Relaxed point defects in Ba2Sr2HfZr3O12 (Pc)

Each is one defect in a periodic cell, named by the atoms that it adds and removes. Nearby atoms may have rearranged, and its site needn't be the most stable one. Unless it was free, the lattice is the bulk crystal's, which may come from another functional.

One O vacancy (Ba8Hf4O47Sr8Zr12, charge +2), loosely relaxed in r2SCAN:
79
Lattice="5.8785 -8.2869 0.0018 5.8785 8.2869 0.0018 0.0036 0 11.7747" pbc="T T T"
O 4.418 -5.808 0.001
O 7.334 -2.184 0.013
O 7.384 2.222 0.02
O 4.441 5.929 0.013
O 7.346 6.049 0.023
O 4.406 -2.434 0.063
O 1.633 2.131 0.244
O 5.781 -0.028 1.308
O 5.857 -8.253 1.388
Zr 5.771 -6.128 1.352
Sr 2.998 4.166 1.422
Hf 5.906 -2.15 1.494
Ba 2.985 -0.074 1.462
Ba 8.783 -0.028 1.5
Zr 5.874 2.102 1.465
Sr 8.674 4.205 1.487
Hf 5.88 6.189 1.483
O 6.195 -4.184 1.847
O 6.035 4.152 1.771
O 4.24 2.063 2.845
O 1.481 -1.938 2.93
O 7.359 -1.828 2.93
O 7.38 1.894 2.943
O 4.419 6.186 2.931
O 4.464 -2.075 2.965
O 4.657 -6.228 3.096
O 8.462 -4.223 4.006
O 8.696 4.141 4.113
Zr 8.814 -2.169 4.391
Zr 2.97 -2.09 4.401
Ba 5.945 -0.02 4.384
Zr 8.858 2.096 4.444
Sr 6.055 4.197 4.399
Ba 5.869 8.209 4.444
Sr 5.841 -4.119 4.471
O 2.958 0.068 4.497
O 8.944 -0.025 4.585
Zr 3.083 2.164 4.568
O 7.244 -6.135 5.736
O 4.39 -2.351 5.913
O 7.363 -2.21 5.879
O 7.332 2.215 5.875
O 4.437 2.486 5.921
O 4.425 5.831 5.865
O 7.352 6.043 5.863
O 4.359 -5.894 5.985
O 5.755 0.029 7.16
O 11.656 -0.004 7.194
Hf 5.887 -6.181 7.359
Zr 5.896 -2.083 7.35
Ba 2.938 -0.024 7.414
Ba 8.843 -0.014 7.359
Hf 5.924 2.112 7.397
Sr 8.809 4.156 7.359
Zr 5.897 6.147 7.365
Sr 8.798 -4.056 7.503
O 6.112 -4.155 7.597
O 6.141 4.12 7.688
O 7.375 -1.876 8.827
O 1.492 -1.845 8.832
O 7.358 1.81 8.819
O 1.478 1.868 8.825
O 4.41 2.098 8.811
O 4.399 6.137 8.822
O 4.465 -6.209 8.854
O 4.467 -2.119 8.881
O 8.597 4.134 9.973
O 8.552 -4.147 10.092
Sr 5.907 -4.044 10.184
Zr 2.952 -2.129 10.317
Zr 8.827 -2.09 10.335
Ba 0.033 -0.034 10.251
Ba 5.9 -0.011 10.31
Zr 2.961 2.107 10.314
Zr 8.805 2.105 10.26
Sr 5.937 4.155 10.312
O 3.075 -0.011 10.485
O 8.981 0.007 10.509
O 4.498 2.416 11.705

One O vacancy (Ba8Hf4O47Sr8Zr12), loosely relaxed in r2SCAN:
79
Lattice="5.8785 -8.2869 0.0018 5.8785 8.2869 0.0018 0.0036 0 11.7747" pbc="T T T"
O 4.336 -5.912 0.096
O 4.376 -2.392 0.082
O 4.358 2.367 0.06
O 4.383 5.946 0.075
O 5.892 -0.021 1.238
O 0.034 -0.01 1.261
Zr 5.896 -6.174 1.488
Sr 8.766 -4.127 1.472
Hf 5.889 -2.117 1.481
Ba 2.968 0.006 1.512
Ba 8.867 -0.001 1.508
Zr 5.879 2.109 1.476
Sr 8.737 4.145 1.474
Hf 5.892 6.174 1.485
O 5.974 -4.143 1.844
O 5.935 4.151 1.839
O 1.553 -1.949 2.861
O 7.43 -1.917 2.861
O 7.434 1.922 2.883
O 4.518 -6.362 3.037
O 4.511 -1.924 3.006
O 10.38 -1.933 3.004
O 4.464 1.915 3.002
O 3.021 -4.148 4.05
O 2.985 4.131 4.036
Sr 5.822 -4.16 4.418
Zr 2.949 -2.117 4.404
Zr 8.822 -2.12 4.41
Ba 0.054 -0.002 4.389
Ba 5.923 -0.005 4.388
Zr 2.936 2.108 4.428
Zr 8.831 2.11 4.433
Sr 5.815 4.145 4.426
O 2.931 0.007 4.632
O 8.828 -0.005 4.659
O 7.292 -5.93 5.838
O 7.286 -2.371 5.812
O 7.286 2.371 5.833
O 7.286 5.908 5.811
O 4.362 -5.931 5.989
O 4.332 -2.347 5.976
O 4.373 2.381 5.961
O 4.343 5.896 5.967
O 0.016 0.013 7.132
O 5.891 0.019 7.117
Hf 5.888 -6.177 7.374
Sr 8.752 -4.141 7.369
Zr 5.886 -2.112 7.364
Ba 2.98 -0.002 7.389
Ba 8.866 -0.001 7.392
Hf 5.892 2.112 7.368
Sr 8.749 4.143 7.356
Zr 5.887 6.169 7.368
O 5.942 -4.154 7.731
O 5.953 4.131 7.741
O 7.433 1.915 8.749
O 1.566 -1.92 8.766
O 7.445 -1.92 8.763
O 1.552 1.927 8.755
O 4.508 -1.908 8.917
O 10.378 -1.911 8.91
O 4.503 1.913 8.885
O 10.398 1.91 8.91
O 3.022 -4.144 9.92
O 3.021 4.146 9.937
Sr 5.812 -4.139 10.315
Zr 2.956 -2.117 10.318
Zr 8.829 -2.109 10.318
Ba 0.052 -0.008 10.285
Ba 5.927 0.002 10.282
Zr 2.952 2.109 10.295
Zr 8.829 2.111 10.296
Sr 5.811 4.146 10.318
O 2.954 -0.002 10.545
O 8.829 0.003 10.556
O 7.299 -5.929 11.721
O 7.291 -2.364 11.722
O 7.288 2.377 11.7
O 7.294 5.913 11.726

One O vacancy (Ba8Hf4O47Sr8Zr12, charge +1, atomic moments summing to 0.4 μB), relaxed in r2SCAN:
79
Lattice="5.8785 -8.2869 0.0018 5.8785 8.2869 0.0018 0.0036 0 11.7747" pbc="T T T"
O 4.42 -5.832 0.013
O 4.42 -2.453 0.036
O 7.338 -2.205 0.008
O 7.379 2.218 0.01
O 4.433 5.889 0.013
O 7.347 6.048 0.015
O 1.559 2.17 0.103
O 5.772 -0.027 1.284
O 11.69 0.007 1.325
Zr 5.826 -6.148 1.404
Hf 5.896 -2.131 1.482
Ba 2.957 -0.023 1.474
Ba 8.809 -0.012 1.499
Zr 5.881 2.105 1.461
Sr 2.954 4.152 1.451
Sr 8.726 4.181 1.488
Hf 5.885 6.179 1.476
O 6.167 -4.162 1.819
O 6.073 4.15 1.776
O 4.449 -2.089 2.95
O 1.479 -1.882 2.922
O 7.358 -1.827 2.923
O 7.362 1.858 2.945
O 4.317 2.071 2.875
O 4.428 6.19 2.932
O 4.536 -6.222 3.03
O 8.519 -4.183 4.043
O 8.641 4.136 4.099
Sr 5.879 -4.132 4.428
Zr 2.96 -2.105 4.398
Zr 8.824 -2.139 4.394
Ba 5.92 -0.013 4.384
Zr 8.84 2.1 4.435
Sr 5.996 4.18 4.396
Ba 5.892 8.26 4.409
Zr 3.021 2.141 4.497
O 3.027 0.028 4.562
O 8.949 -0.017 4.602
O 7.292 -6.108 5.813
O 4.397 -2.402 5.903
O 7.355 -2.21 5.873
O 7.336 2.215 5.884
O 4.433 2.452 5.888
O 4.409 5.82 5.88
O 7.349 6.047 5.864
O 4.386 -5.87 5.951
O 5.758 0.02 7.156
O 11.647 0.003 7.174
Hf 5.887 -6.18 7.357
Sr 8.796 -4.097 7.438
Zr 5.895 -2.102 7.352
Ba 2.94 -0.015 7.387
Ba 8.836 -0.011 7.363
Hf 5.908 2.109 7.376
Sr 8.795 4.152 7.366
Zr 5.891 6.16 7.353
O 6.119 -4.158 7.629
O 6.12 4.122 7.675
O 4.456 -6.205 8.845
O 7.37 -1.852 8.827
O 1.489 -1.845 8.826
O 1.475 1.846 8.816
O 7.355 1.82 8.816
O 4.413 2.088 8.796
O 4.414 6.165 8.828
O 4.45 -2.112 8.861
O 8.579 -4.147 10.027
O 8.599 4.135 9.976
Sr 5.92 -4.091 10.227
Zr 2.955 -2.123 10.316
Zr 8.828 -2.103 10.322
Ba 0.03 -0.018 10.268
Ba 5.894 -0.01 10.296
Zr 2.959 2.107 10.293
Zr 8.817 2.106 10.273
Sr 5.928 4.155 10.294
O 3.078 -0.01 10.488
O 8.968 0.002 10.505
O 4.469 2.43 11.721
